Relaxed structures from a DFT study of F on Se's site in free-standing monolayer MoSSe (Janus 2H)

They can include metastable forms and reference structures, such as a clean host or a free molecule. Learned potentials proposed many of the starting structures, and made any amorphous part.

A slab (FMo36S36Se35, charge -2, net moment 3 μB), relaxed in r2SCAN+rVV10:
108
Lattice="19.4219 0 0 -9.7109 16.8198 0 0 0 19" pbc="T T F"
Se 6.46 1.864 7.85
Se 9.715 1.867 7.847
Se 4.844 4.665 7.846
Se 8.093 4.67 7.839
Se 11.343 4.668 7.849
Se 3.227 7.465 7.85
Se 6.472 7.477 7.839
Se 9.716 7.478 7.841
Se 1.615 10.273 7.85
Se 4.856 10.283 7.847
Se 8.096 10.292 7.849
Se -1.625 15.885 7.85
Se 3.19 1.864 7.879
Se 12.974 1.865 7.869
Se 16.261 1.862 7.928
Se -1.586 4.585 7.928
Se 1.591 4.633 7.88
Se 14.594 4.657 7.882
Se -0.004 7.446 7.873
Se -3.223 7.452 7.866
Se 12.958 7.469 7.851
Se -4.855 10.279 7.853
Se -1.619 10.269 7.855
Se 11.33 10.29 7.851
Se -6.487 13.106 7.866
Se -3.246 13.086 7.855
Se -0.002 13.081 7.851
Se 3.242 13.087 7.856
Se 6.484 13.106 7.869
Se 9.712 13.114 7.882
Se -4.883 15.896 7.873
Se 1.625 15.887 7.856
Se 4.877 15.898 7.89
Se -8.151 15.956 7.928
Se 8.125 15.955 7.929
F 0.196 1.983 8.249
Mo 9.708 -0.001 9.536
Mo 4.844 2.803 9.539
Mo 8.09 2.804 9.529
Mo 11.33 2.8 9.541
Mo 3.231 5.596 9.539
Mo 6.474 5.606 9.528
Mo 9.713 5.606 9.527
Mo 12.955 5.604 9.545
Mo -4.85 8.407 9.541
Mo 1.615 8.407 9.544
Mo 4.855 8.407 9.529
Mo 8.093 8.411 9.527
Mo 11.333 8.412 9.533
Mo -6.473 11.219 9.541
Mo -3.235 11.214 9.541
Mo -0.002 11.211 9.539
Mo 3.235 11.211 9.536
Mo 6.472 11.215 9.541
Mo 9.712 11.22 9.544
Mo -1.621 14.015 9.539
Mo 1.616 14.015 9.542
Mo -3.241 16.818 9.544
Mo 3.234 0.016 9.582
Mo 1.6 2.792 9.586
Mo 14.573 2.795 9.578
Mo -3.226 5.607 9.58
Mo 0.013 5.595 9.582
Mo -1.615 8.407 9.552
Mo -8.086 14.025 9.579
Mo -4.855 14.02 9.552
Mo 4.848 14.014 9.558
Mo 8.089 14.027 9.578
Mo 3.231 16.814 9.558
Mo 6.468 16.816 9.614
Mo 17.764 2.804 9.715
Mo 9.693 16.785 9.716
S 8.094 4.673 11.046
S 6.475 7.476 11.046
S 9.71 7.475 11.047
S 3.236 1.896 11.09
S 6.472 1.874 11.055
S 9.703 1.869 11.053
S 12.932 1.866 11.077
S -1.622 4.71 11.145
S 1.642 4.657 11.09
S 4.861 4.675 11.053
S 11.326 4.674 11.055
S 14.56 4.676 11.081
S -3.239 7.49 11.077
S 0.006 7.483 11.079
S 3.241 7.471 11.055
S 12.948 7.477 11.057
S -4.855 10.279 11.058
S -1.617 10.282 11.063
S 1.618 10.28 11.058
S 4.852 10.272 11.053
S 8.092 10.274 11.055
S 11.331 10.278 11.057
S -6.462 13.073 11.077
S -3.233 13.082 11.063
S -0.004 13.079 11.059
S 3.226 13.071 11.065
S 6.464 13.069 11.077
S 9.711 13.074 11.081
S -8.06 15.863 11.145
S -4.845 15.886 11.079
S -1.618 15.884 11.058
S 1.604 15.881 11.065
S 4.826 15.868 11.097
S -0.006 1.865 11.161
S 16.135 1.86 11.158
S 8.06 15.846 11.158

A slab (FMo36S36Se35, charge -2, net moment 1 μB), relaxed in r2SCAN+rVV10:
108
Lattice="19.4219 0 0 -9.7109 16.8198 0 0 0 19" pbc="T T F"
Se 6.471 1.863 7.843
Se 9.719 1.865 7.847
Se 4.852 4.663 7.826
Se 8.098 4.667 7.831
Se 11.347 4.665 7.847
Se 3.226 7.459 7.831
Se 6.475 7.475 7.82
Se 9.72 7.475 7.827
Se 12.962 7.465 7.842
Se -4.85 10.274 7.838
Se -1.618 10.261 7.845
Se 1.613 10.268 7.834
Se 4.856 10.284 7.826
Se 8.097 10.292 7.821
Se 11.335 10.286 7.828
Se -6.477 13.104 7.837
Se -3.241 13.083 7.844
Se 0 13.079 7.843
Se 3.239 13.089 7.841
Se 6.483 13.115 7.841
Se 9.719 13.116 7.837
Se -1.622 15.884 7.845
Se 3.223 1.866 7.856
Se 12.975 1.866 7.872
Se 16.265 1.866 7.934
Se -1.589 4.541 7.947
Se 1.584 4.618 7.857
Se 14.596 4.653 7.887
Se -3.221 7.44 7.86
Se -0.008 7.429 7.863
Se -4.877 15.896 7.854
Se 1.627 15.888 7.854
Se 4.876 15.908 7.886
Se -8.154 15.958 7.898
Se 8.092 15.982 7.862
F 0.365 1.804 8.151
Mo 4.853 2.807 9.53
Mo 8.092 2.803 9.525
Mo 11.33 2.799 9.541
Mo 3.236 5.585 9.517
Mo 6.474 5.607 9.512
Mo 9.714 5.607 9.521
Mo 12.955 5.606 9.543
Mo -4.849 8.407 9.533
Mo -1.615 8.399 9.543
Mo 1.615 8.398 9.525
Mo 4.857 8.407 9.51
Mo 8.095 8.414 9.506
Mo 11.335 8.413 9.516
Mo -6.471 11.222 9.519
Mo -3.234 11.21 9.528
Mo 0 11.205 9.529
Mo 3.236 11.209 9.517
Mo 6.478 11.222 9.512
Mo 9.714 11.226 9.514
Mo -8.088 14.024 9.542
Mo -4.858 14.021 9.536
Mo -1.621 14.013 9.53
Mo 1.618 14.012 9.533
Mo 4.851 14.016 9.542
Mo 8.106 14.042 9.528
Mo -3.243 16.815 9.534
Mo -0.003 16.816 9.537
Mo 3.236 0.021 9.555
Mo 16.182 0.006 9.607
Mo -0.056 0.097 9.604
Mo 1.614 2.768 9.551
Mo 14.563 2.794 9.59
Mo -3.226 5.605 9.584
Mo 0.013 5.576 9.575
Mo 3.231 16.816 9.559
Mo 17.748 2.776 9.753
S 6.474 1.871 11.049
S 4.862 4.68 11.04
S 8.09 4.677 11.037
S 3.242 7.463 11.032
S 6.478 7.479 11.027
S 9.71 7.484 11.032
S 12.945 7.484 11.049
S -4.858 10.284 11.045
S 1.624 10.27 11.042
S 4.861 10.277 11.03
S 8.095 10.283 11.028
S 11.33 10.286 11.033
S -3.237 13.078 11.05
S -0.002 13.075 11.049
S 6.488 13.083 11.042
S 9.71 13.088 11.042
S 3.237 1.889 11.074
S 9.702 1.869 11.053
S 12.922 1.863 11.085
S 1.652 4.637 11.064
S 11.324 4.677 11.053
S 14.557 4.682 11.085
S -3.238 7.491 11.074
S 0.012 7.472 11.064
S -1.617 10.276 11.052
S -6.474 13.082 11.054
S 3.232 13.066 11.05
S -8.123 15.904 11.064
S -4.857 15.886 11.063
S -1.624 15.88 11.053
S 1.606 15.874 11.063
S 4.836 15.862 11.089
S 8.117 15.873 11.093
S 0.005 1.893 11.159
S 16.116 1.851 11.18
S -1.619 4.71 11.154

A slab (FMo36S36Se35, charge -2, net moment 1 μB), relaxed in r2SCAN+rVV10:
108
Lattice="19.4219 0 0 -9.7109 16.8198 0 0 0 19" pbc="T T F"
Se 9.707 1.867 7.848
Se 8.078 4.668 7.85
Se 11.329 4.669 7.84
Se 14.579 4.664 7.844
Se 9.706 7.478 7.842
Se 12.95 7.477 7.84
Se -4.856 10.283 7.848
Se 11.326 10.293 7.849
Se 3.154 1.867 7.933
Se 6.446 1.866 7.87
Se 12.963 1.864 7.85
Se 16.233 1.862 7.879
Se -1.588 4.632 7.879
Se 1.588 4.591 7.927
Se 4.828 4.656 7.884
Se 0.005 7.446 7.875
Se -3.225 7.464 7.85
Se 3.225 7.453 7.866
Se 6.464 7.469 7.852
Se -1.616 10.273 7.851
Se 1.619 10.269 7.857
Se 4.855 10.279 7.854
Se 8.093 10.29 7.852
Se -6.486 13.107 7.87
Se -3.244 13.089 7.857
Se 0.001 13.081 7.853
Se 3.246 13.086 7.857
Se 6.487 13.103 7.866
Se 9.71 13.113 7.883
Se -4.881 15.9 7.89
Se -1.628 15.887 7.857
Se 1.624 15.886 7.851
Se 4.883 15.896 7.875
Se -8.132 15.958 7.932
Se 8.148 15.953 7.928
F -0.204 1.982 8.229
Mo 9.712 -0.001 9.537
Mo 8.091 2.801 9.542
Mo 11.334 2.802 9.53
Mo 14.581 2.804 9.538
Mo -3.23 5.593 9.538
Mo 6.469 5.604 9.546
Mo 9.709 5.605 9.528
Mo 12.951 5.605 9.527
Mo -4.853 8.406 9.529
Mo -1.615 8.407 9.545
Mo 4.851 8.408 9.542
Mo 8.089 8.411 9.535
Mo 11.329 8.412 9.528
Mo -6.473 11.215 9.541
Mo -3.236 11.212 9.536
Mo 0 11.21 9.539
Mo 3.236 11.214 9.543
Mo 6.473 11.218 9.542
Mo 9.71 11.219 9.545
Mo -1.617 14.015 9.544
Mo 1.621 14.017 9.539
Mo 3.24 16.818 9.545
Mo 3.239 -0.001 9.614
Mo 16.191 0.015 9.583
Mo -1.586 2.783 9.579
Mo 4.848 2.796 9.58
Mo -0.01 5.593 9.583
Mo 3.224 5.608 9.58
Mo 1.618 8.406 9.553
Mo -8.09 14.026 9.579
Mo -4.851 14.018 9.559
Mo 4.859 14.019 9.553
Mo 8.085 14.027 9.58
Mo -3.236 16.815 9.559
Mo 1.653 2.819 9.72
Mo 9.716 16.784 9.719
S 11.33 4.673 11.045
S 9.713 7.474 11.047
S 12.948 7.475 11.045
S 6.49 1.867 11.078
S 9.719 1.87 11.054
S 12.952 1.875 11.055
S 16.193 1.898 11.086
S -1.64 4.65 11.086
S 4.862 4.678 11.082
S 8.097 4.674 11.056
S 14.564 4.673 11.053
S -3.24 7.468 11.055
S -0.006 7.483 11.078
S 3.24 7.49 11.079
S 6.474 7.477 11.058
S -4.852 10.271 11.053
S -1.62 10.28 11.059
S 1.616 10.281 11.064
S 4.856 10.278 11.06
S 8.091 10.278 11.058
S 11.33 10.274 11.056
S -6.465 13.069 11.078
S -3.229 13.073 11.065
S 0.004 13.079 11.059
S 3.234 13.082 11.064
S 6.463 13.072 11.079
S 9.709 13.073 11.082
S -4.831 15.871 11.099
S -1.607 15.883 11.065
S 1.616 15.885 11.059
S 4.846 15.886 11.079
S 0.01 1.863 11.16
S 3.285 1.863 11.16
S 1.622 4.716 11.152
S -8.064 15.846 11.159
S 8.057 15.861 11.151

A slab (FMo36S36Se35, charge -2, net moment 1 μB), relaxed in HSE06:
108
Lattice="19.289 0 0 -9.6445 16.7047 0 0 0 19" pbc="T T F"
Se 4.817 4.636 7.848
Se 8.041 4.639 7.847
Se 6.432 7.428 7.847
Se 3.181 1.851 7.876
Se 6.42 1.853 7.854
Se 9.65 1.855 7.854
Se 12.885 1.854 7.875
Se 16.149 1.854 7.939
Se -1.581 4.561 7.932
Se 1.587 4.611 7.876
Se 11.267 4.637 7.858
Se 14.493 4.625 7.892
Se -3.204 7.403 7.872
Se -0.003 7.4 7.875
Se 3.208 7.416 7.854
Se 9.651 7.428 7.852
Se 12.87 7.418 7.862
Se -4.821 10.208 7.862
Se -1.608 10.199 7.862
Se 1.607 10.204 7.855
Se 4.825 10.213 7.854
Se 8.043 10.222 7.858
Se 11.252 10.22 7.862
Se -6.442 13.012 7.873
Se -3.222 12.996 7.863
Se -0.001 12.991 7.857
Se 3.222 12.998 7.861
Se 6.442 13.015 7.876
Se 9.645 13.023 7.893
Se -8.091 15.838 7.934
Se -4.844 15.785 7.876
Se -1.611 15.777 7.855
Se 1.616 15.779 7.861
Se 4.844 15.788 7.892
Se 8.073 15.841 7.939
F 0.236 1.99 8.186
Mo 6.429 -0.001 9.54
Mo 9.644 0 9.533
Mo 4.814 2.788 9.532
Mo 8.035 2.784 9.527
Mo 11.253 2.782 9.54
Mo 3.214 5.558 9.532
Mo 6.431 5.568 9.525
Mo 9.649 5.568 9.528
Mo 12.865 5.566 9.546
Mo -1.606 8.349 9.548
Mo 4.821 8.35 9.527
Mo -4.816 8.351 9.541
Mo 1.608 8.351 9.539
Mo 8.04 8.356 9.528
Mo 11.256 8.354 9.536
Mo -6.427 11.142 9.542
Mo -3.212 11.137 9.541
Mo 0.001 11.134 9.535
Mo 3.215 11.135 9.533
Mo 6.429 11.138 9.54
Mo 9.646 11.142 9.546
Mo -4.824 13.922 9.549
Mo -1.608 13.921 9.536
Mo 1.606 13.919 9.539
Mo 3.215 0.019 9.572
Mo 1.58 2.767 9.556
Mo 14.469 2.773 9.578
Mo -3.2 5.572 9.578
Mo 0.015 5.557 9.571
Mo -8.026 13.929 9.579
Mo 4.817 13.92 9.554
Mo 8.031 13.927 9.579
Mo 3.212 16.7 9.554
Mo 6.422 16.701 9.607
Mo 17.636 2.8 9.718
Mo 9.636 16.657 9.719
S 6.427 1.863 11.043
S 9.637 1.856 11.044
S 4.827 4.642 11.042
S 8.039 4.64 11.037
S 11.248 4.642 11.049
S 3.22 7.417 11.043
S 6.431 7.425 11.037
S 9.644 7.423 11.041
S 1.609 10.209 11.047
S 4.819 10.201 11.044
S 8.037 10.204 11.049
S -0.003 12.989 11.048
S -1.604 15.777 11.048
S -0.007 1.851 11.136
S 3.206 1.889 11.065
S 12.841 1.851 11.069
S 1.631 4.615 11.064
S 14.462 4.645 11.072
S -1.604 4.691 11.14
S -3.215 7.441 11.07
S 0.009 7.43 11.063
S 12.862 7.426 11.051
S -4.82 10.208 11.052
S -1.602 10.211 11.053
S 11.255 10.208 11.052
S -6.414 12.983 11.071
S -3.21 12.994 11.053
S 3.207 12.983 11.054
S 6.417 12.978 11.069
S 9.647 12.985 11.073
S -7.991 15.753 11.141
S -4.811 15.78 11.064
S 1.595 15.773 11.054
S 4.794 15.76 11.086
S 16.017 1.843 11.153
S 7.998 15.734 11.153

A slab (FMo36S36Se35, charge +1), relaxed in HSE06:
108
Lattice="19.289 0 0 -9.6445 16.7047 0 0 0 19" pbc="T T F"
Se 9.647 1.854 7.844
Se 4.813 4.633 7.848
Se 8.035 4.636 7.835
Se 11.258 4.636 7.836
Se 3.206 7.409 7.85
Se 6.426 7.422 7.834
Se 9.646 7.423 7.831
Se 12.865 7.421 7.836
Se -4.819 10.207 7.844
Se 4.822 10.209 7.842
Se 8.037 10.212 7.834
Se 11.254 10.212 7.835
Se 6.438 13.008 7.85
Se 9.646 13.004 7.848
Se 3.155 1.861 7.892
Se 6.415 1.854 7.851
Se 12.879 1.854 7.852
Se 16.139 1.861 7.893
Se -1.58 4.581 7.893
Se 1.581 4.581 7.892
Se 14.479 4.633 7.85
Se -3.204 7.408 7.852
Se 0.001 7.383 7.874
Se -1.604 10.197 7.854
Se 1.606 10.197 7.853
Se -6.435 13.006 7.851
Se -3.221 12.998 7.854
Se 0.001 12.992 7.853
Se 3.224 12.999 7.853
Se -8.071 15.827 7.892
Se -4.854 15.795 7.874
Se -1.615 15.779 7.854
Se 1.619 15.78 7.853
Se 4.858 15.797 7.874
Se 8.075 15.829 7.892
F 0.005 1.853 8.409
Mo 6.421 0.006 9.54
Mo 9.646 0.002 9.53
Mo 12.872 0.007 9.54
Mo 4.811 2.785 9.539
Mo 8.034 2.786 9.524
Mo 11.259 2.786 9.525
Mo 14.483 2.785 9.541
Mo -3.207 5.554 9.54
Mo 3.21 5.555 9.538
Mo 6.43 5.568 9.521
Mo 9.646 5.567 9.515
Mo 12.862 5.567 9.523
Mo -1.607 8.338 9.541
Mo 1.61 8.338 9.54
Mo 4.823 8.346 9.523
Mo 14.469 8.346 9.525
Mo 8.038 8.352 9.514
Mo 11.253 8.352 9.515
Mo -3.216 11.134 9.53
Mo 0.001 11.131 9.534
Mo 3.219 11.134 9.529
Mo 6.436 11.139 9.523
Mo 9.645 11.137 9.521
Mo 12.856 11.138 9.524
Mo -8.043 13.931 9.539
Mo -4.832 13.925 9.54
Mo -1.61 13.922 9.534
Mo 1.613 13.922 9.534
Mo 4.835 13.926 9.539
Mo 8.046 13.932 9.538
Mo 0.003 0.033 9.616
Mo 3.184 0.018 9.577
Mo 16.109 0.019 9.577
Mo -1.575 2.765 9.617
Mo 1.58 2.766 9.616
Mo 0.001 5.529 9.577
S 6.431 1.864 11.05
S 9.646 1.862 11.04
S 4.832 4.645 11.049
S 8.04 4.644 11.036
S 11.25 4.644 11.037
S 3.224 7.418 11.049
S 6.435 7.424 11.035
S 9.645 7.424 11.03
S 12.855 7.424 11.037
S -4.826 10.204 11.04
S -1.609 10.204 11.049
S 1.612 10.204 11.048
S 4.829 10.204 11.038
S 8.04 10.204 11.035
S 11.25 10.204 11.036
S -6.436 12.987 11.05
S -3.218 12.991 11.049
S 0.002 12.992 11.047
S 3.221 12.99 11.048
S 6.439 12.987 11.049
S 9.645 12.982 11.049
S -1.607 15.78 11.049
S 1.61 15.78 11.049
S 3.219 1.885 11.094
S 12.862 1.864 11.05
S 16.077 1.885 11.094
S -1.631 4.624 11.094
S 1.635 4.625 11.094
S 14.46 4.644 11.051
S -3.221 7.418 11.05
S 0.002 7.416 11.064
S -8.06 15.759 11.094
S -4.826 15.779 11.065
S 4.83 15.779 11.064
S 8.064 15.761 11.094
S 0.003 1.855 11.169

A slab (FMo36S36Se35, net moment 1 μB), relaxed in HSE06:
108
Lattice="19.289 0 0 -9.6445 16.7047 0 0 0 19" pbc="T T F"
Se 4.813 4.629 7.842
Se 8.038 4.635 7.841
Se 3.201 7.408 7.844
Se 6.427 7.421 7.832
Se 9.649 7.422 7.839
Se 1.602 10.201 7.847
Se 4.821 10.21 7.836
Se 8.039 10.213 7.832
Se 11.257 10.21 7.841
Se 3.218 13.001 7.847
Se 6.437 13.013 7.844
Se 9.649 13.006 7.842
Se 3.176 1.854 7.879
Se 6.42 1.852 7.852
Se 9.648 1.855 7.854
Se 12.881 1.862 7.876
Se 16.148 1.88 7.947
Se -1.591 4.565 7.947
Se 1.566 4.585 7.883
Se 11.263 4.637 7.858
Se 14.486 4.629 7.901
Se -3.209 7.403 7.876
Se -0.009 7.392 7.879
Se 12.867 7.417 7.858
Se -4.82 10.206 7.854
Se -1.609 10.198 7.86
Se -6.431 13.003 7.852
Se -3.22 12.996 7.856
Se -0.002 12.994 7.853
Se -8.055 15.811 7.879
Se -4.844 15.789 7.87
Se -1.613 15.779 7.856
Se 1.616 15.784 7.86
Se 4.846 15.801 7.879
Se 8.064 15.84 7.882
F 0.226 1.725 8.291
Mo 6.423 0.003 9.541
Mo 9.642 0 9.537
Mo 4.814 2.782 9.535
Mo 8.031 2.784 9.53
Mo 11.249 2.783 9.544
Mo 3.208 5.548 9.527
Mo 6.426 5.566 9.518
Mo 9.641 5.568 9.526
Mo 1.608 8.347 9.534
Mo 4.82 8.346 9.515
Mo -4.823 8.356 9.544
Mo 8.035 8.354 9.514
Mo 11.25 8.355 9.526
Mo -6.433 11.142 9.53
Mo -3.216 11.139 9.537
Mo 0.001 11.135 9.533
Mo 3.216 11.136 9.522
Mo 6.434 11.141 9.515
Mo 9.645 11.14 9.518
Mo -8.04 13.929 9.535
Mo -4.828 13.925 9.541
Mo -1.61 13.922 9.536
Mo 1.609 13.921 9.533
Mo 4.827 13.923 9.534
Mo 8.051 13.937 9.527
Mo 0.017 0.042 9.581
Mo 3.197 0.01 9.567
Mo 12.861 0.003 9.553
Mo 16.095 0.001 9.584
Mo 1.58 2.748 9.581
Mo 14.459 2.775 9.59
Mo 0.009 5.55 9.585
Mo -3.211 5.579 9.59
Mo 12.856 5.57 9.552
Mo -1.61 8.35 9.553
Mo 17.614 2.823 9.753
S 4.826 4.643 11.042
S 8.031 4.644 11.04
S 3.221 7.414 11.037
S 6.429 7.425 11.03
S 9.637 7.429 11.036
S 1.614 10.209 11.044
S 4.827 10.206 11.029
S 8.036 10.209 11.03
S 11.245 10.212 11.04
S 0.001 12.992 11.048
S 3.218 12.987 11.043
S 6.441 12.992 11.037
S 9.644 12.988 11.042
S -0.014 1.864 11.14
S 3.21 1.879 11.078
S 6.426 1.862 11.051
S 9.634 1.857 11.051
S 12.832 1.851 11.079
S 1.636 4.61 11.074
S 11.238 4.644 11.055
S 14.45 4.65 11.086
S 0.012 7.434 11.069
S 12.849 7.435 11.056
S -3.224 7.451 11.08
S -4.828 10.218 11.051
S -1.606 10.216 11.056
S -6.436 12.993 11.051
S -3.217 12.995 11.053
S -8.059 15.77 11.078
S -4.824 15.778 11.065
S -1.61 15.777 11.053
S 1.602 15.772 11.056
S 4.82 15.762 11.068
S 8.078 15.767 11.074
S 16.006 1.83 11.168
S -1.618 4.712 11.168

A slab (FMo36S36Se35, charge -1, net moment 2 μB), relaxed in HSE06:
108
Lattice="19.289 0 0 -9.6445 16.7047 0 0 0 19" pbc="T T F"
Se 4.817 4.636 7.846
Se 8.041 4.638 7.846
Se 6.431 7.426 7.846
Se 3.182 1.85 7.875
Se 6.42 1.851 7.853
Se 9.649 1.853 7.853
Se 12.883 1.853 7.875
Se 16.146 1.853 7.941
Se -1.582 4.56 7.934
Se 1.588 4.612 7.876
Se 11.266 4.636 7.858
Se 14.493 4.625 7.893
Se -3.204 7.402 7.872
Se -0.004 7.398 7.875
Se 3.208 7.415 7.853
Se 9.651 7.426 7.851
Se 12.869 7.418 7.86
Se -4.821 10.207 7.86
Se -1.608 10.198 7.86
Se 1.605 10.202 7.853
Se 4.824 10.211 7.853
Se 8.042 10.22 7.858
Se 11.253 10.217 7.86
Se -6.442 13.01 7.872
Se -3.223 12.994 7.86
Se -0.002 12.99 7.855
Se 3.219 12.995 7.86
Se 6.44 13.012 7.875
Se 9.646 13.02 7.893
Se -8.092 15.836 7.934
Se -4.845 15.784 7.874
Se -1.613 15.775 7.853
Se 1.614 15.776 7.86
Se 4.84 15.785 7.893
Se 8.071 15.837 7.94
F 0.238 1.991 8.194
Mo 4.816 2.787 9.534
Mo 8.034 2.783 9.529
Mo 11.252 2.78 9.541
Mo 3.216 5.558 9.534
Mo 6.431 5.567 9.525
Mo 9.647 5.566 9.53
Mo 12.863 5.567 9.548
Mo 1.607 8.35 9.539
Mo 4.821 8.348 9.529
Mo -4.817 8.351 9.543
Mo 8.038 8.353 9.53
Mo 11.256 8.353 9.536
Mo -6.426 11.139 9.543
Mo -3.213 11.136 9.54
Mo -0.001 11.133 9.537
Mo 3.211 11.132 9.535
Mo 6.428 11.135 9.541
Mo 9.647 11.138 9.548
Mo -1.609 13.919 9.536
Mo 1.603 13.916 9.538
Mo -3.216 16.703 9.539
Mo -0.004 16.701 9.535
Mo 3.216 0.017 9.574
Mo 1.584 2.768 9.557
Mo 14.466 2.774 9.581
Mo -3.202 5.574 9.58
Mo 0.017 5.558 9.575
Mo -1.606 8.349 9.551
Mo -8.024 13.926 9.579
Mo -4.823 13.921 9.55
Mo 4.815 13.914 9.556
Mo 8.029 13.923 9.581
Mo 3.207 16.699 9.556
Mo 6.419 16.697 9.607
Mo 17.637 2.798 9.721
Mo 9.635 16.657 9.72
S 6.427 1.859 11.047
S 9.637 1.854 11.048
S 4.829 4.642 11.047
S 8.037 4.64 11.042
S 3.218 7.418 11.047
S 6.431 7.421 11.042
S 9.645 7.423 11.045
S 4.818 10.2 11.048
S -0.004 1.851 11.14
S 3.208 1.889 11.069
S 12.837 1.85 11.074
S 1.634 4.614 11.07
S 11.247 4.639 11.053
S 14.461 4.646 11.077
S -1.606 4.691 11.144
S -3.215 7.44 11.074
S 0.01 7.431 11.069
S 12.86 7.427 11.056
S -4.819 10.209 11.056
S -1.605 10.211 11.057
S 1.607 10.206 11.052
S 8.036 10.202 11.053
S 11.256 10.205 11.056
S -6.415 12.982 11.074
S -3.21 12.991 11.057
S -0.003 12.989 11.052
S 3.202 12.981 11.058
S 6.416 12.974 11.073
S 9.648 12.983 11.077
S -7.991 15.751 11.143
S -4.809 15.779 11.068
S -1.608 15.775 11.052
S 1.592 15.769 11.058
S 4.792 15.757 11.088
S 16.016 1.84 11.154
S 7.996 15.732 11.154

A slab (FMo36S36Se35, charge +1), relaxed in rev-vdW-DF2:
108
Lattice="19.416 0 0 -9.708 16.8147 0 0 0 19" pbc="T T F"
Se 6.454 1.867 7.829
Se 9.706 1.867 7.819
Se 12.961 1.867 7.824
Se 4.843 4.664 7.826
Se 8.085 4.667 7.811
Se 11.328 4.668 7.809
Se 14.572 4.665 7.821
Se -3.227 7.459 7.825
Se 3.226 7.458 7.827
Se 6.467 7.471 7.811
Se 9.707 7.473 7.807
Se 12.947 7.472 7.809
Se -4.854 10.277 7.819
Se -1.617 10.266 7.829
Se 1.616 10.265 7.829
Se 4.853 10.276 7.818
Se 8.089 10.279 7.81
Se 11.326 10.281 7.811
Se -6.48 13.095 7.828
Se -3.246 13.086 7.831
Se -0.001 13.079 7.829
Se 3.244 13.085 7.827
Se 6.481 13.094 7.825
Se 9.709 13.091 7.824
Se -1.63 15.885 7.831
Se 1.627 15.884 7.828
Se 4.891 15.901 7.848
Se 3.171 1.874 7.874
Se 16.248 1.875 7.868
Se -1.589 4.61 7.869
Se 1.591 4.61 7.872
Se 0 7.432 7.85
Se -8.126 15.936 7.874
Se -4.89 15.902 7.854
Se 8.133 15.936 7.869
F 0.004 1.868 8.391
Mo 6.461 0.008 9.543
Mo 9.708 0.003 9.53
Mo 12.956 0.008 9.538
Mo 4.84 2.805 9.543
Mo 8.085 2.806 9.525
Mo 11.331 2.805 9.522
Mo 14.576 2.804 9.536
Mo 3.231 5.592 9.541
Mo 6.471 5.605 9.522
Mo 9.708 5.605 9.515
Mo 12.944 5.605 9.519
Mo 16.185 5.592 9.537
Mo -1.62 8.394 9.539
Mo 1.618 8.394 9.541
Mo 4.854 8.402 9.524
Mo 8.09 8.407 9.515
Mo 11.325 8.407 9.515
Mo 14.561 8.402 9.523
Mo -3.24 11.208 9.53
Mo -0.001 11.205 9.534
Mo 3.239 11.208 9.529
Mo 6.477 11.212 9.523
Mo 9.707 11.211 9.521
Mo 12.938 11.213 9.524
Mo -4.867 14.018 9.543
Mo -1.623 14.015 9.535
Mo 1.622 14.015 9.533
Mo 4.867 14.018 9.538
Mo 8.099 14.024 9.538
Mo 11.317 14.023 9.541
Mo 0.001 0.038 9.62
Mo 3.206 0.019 9.586
Mo 16.214 0.019 9.578
Mo -1.585 2.784 9.619
Mo 1.587 2.785 9.621
Mo -0.001 5.568 9.581
S 9.708 7.473 11.049
S 3.238 1.898 11.117
S 6.472 1.879 11.071
S 9.709 1.875 11.058
S 12.946 1.879 11.065
S 16.178 1.897 11.112
S -1.645 4.659 11.113
S 1.643 4.659 11.115
S 4.863 4.677 11.07
S 8.093 4.676 11.055
S 11.324 4.675 11.053
S 14.553 4.676 11.065
S -3.246 7.467 11.066
S -0.001 7.468 11.083
S 3.244 7.468 11.068
S 6.477 7.474 11.055
S 12.938 7.472 11.053
S -4.861 10.271 11.058
S -1.622 10.272 11.066
S 1.621 10.273 11.066
S 4.86 10.273 11.057
S 8.092 10.271 11.054
S 11.323 10.271 11.054
S -6.482 13.073 11.07
S -3.241 13.076 11.068
S 0 13.078 11.065
S 3.242 13.078 11.064
S 6.481 13.074 11.066
S 9.707 13.067 11.068
S -8.113 15.864 11.116
S -4.858 15.883 11.087
S -1.618 15.885 11.068
S 1.621 15.886 11.065
S 4.86 15.884 11.081
S 8.115 15.865 11.113
S 0.001 1.869 11.193
